Relaxed structures: Immm CsO(011) on Pm-3m SrTiO3(110)

3 cells of CsO(011) on 3 of SrTiO3(110), with [11-1] along [1-10]; the film is strained by +3.2% and −0.9% in the plane and −1.1% along its normal. The learned potential PET-MAD placed the film on the substrate, for up to three pairs of terminations. DFT then relaxed up to 6 Å on each side of the interface, with the rest of the substrate held and the rest of the film rigid, and the same atoms of each slab alone.

The strained slab of Immm CsO(011) alone (24 Cs and 24 O atoms), relaxed in r2SCAN+rVV10:
48
Lattice="0 5.5182 0 -11.7059 0 0 0 0 30.24" pbc="T T F"
Cs -11.561 1.051 6.686
Cs -3.761 2.889 6.687
Cs -7.66 4.734 6.689
O -8.847 1.837 7.366
O -1.044 3.673 7.363
O -4.944 5.516 7.366
O -1.475 2.734 8.449
O -9.277 0.901 8.454
O -5.375 4.579 8.453
Cs -6.526 1.752 9.106
Cs -10.431 3.589 9.104
Cs -2.623 5.428 9.103
Cs -9.413 0.793 11.534
Cs -1.609 2.632 11.534
Cs -5.511 4.471 11.534
O -6.682 1.626 12.143
O -10.584 3.466 12.143
O -2.78 5.305 12.143
O -7.082 0.747 13.3
O -10.984 2.586 13.3
O -3.18 4.426 13.3
Cs -4.35 1.575 13.91
Cs -8.252 3.414 13.91
Cs -0.448 5.254 13.91
Cs -7.154 0.598 16.339
Cs -11.056 2.438 16.339
Cs -3.252 4.277 16.339
O -4.423 1.432 16.948
O -8.325 3.272 16.948
O -0.521 5.111 16.948
O -4.823 0.553 18.105
O -8.725 2.392 18.105
O -0.921 4.232 18.105
Cs -2.091 1.381 18.715
Cs -5.993 3.22 18.715
Cs -9.895 5.059 18.715
Cs -4.96 0.413 21.161
Cs -8.862 2.253 21.161
Cs -1.058 4.092 21.161
O -2.22 1.242 21.774
O -6.122 3.081 21.774
O -10.024 4.92 21.774
O -2.646 0.337 22.9
O -6.548 2.176 22.9
O -10.45 4.016 22.9
Cs -11.645 1.089 23.598
Cs -3.841 2.929 23.598
Cs -7.743 4.768 23.598
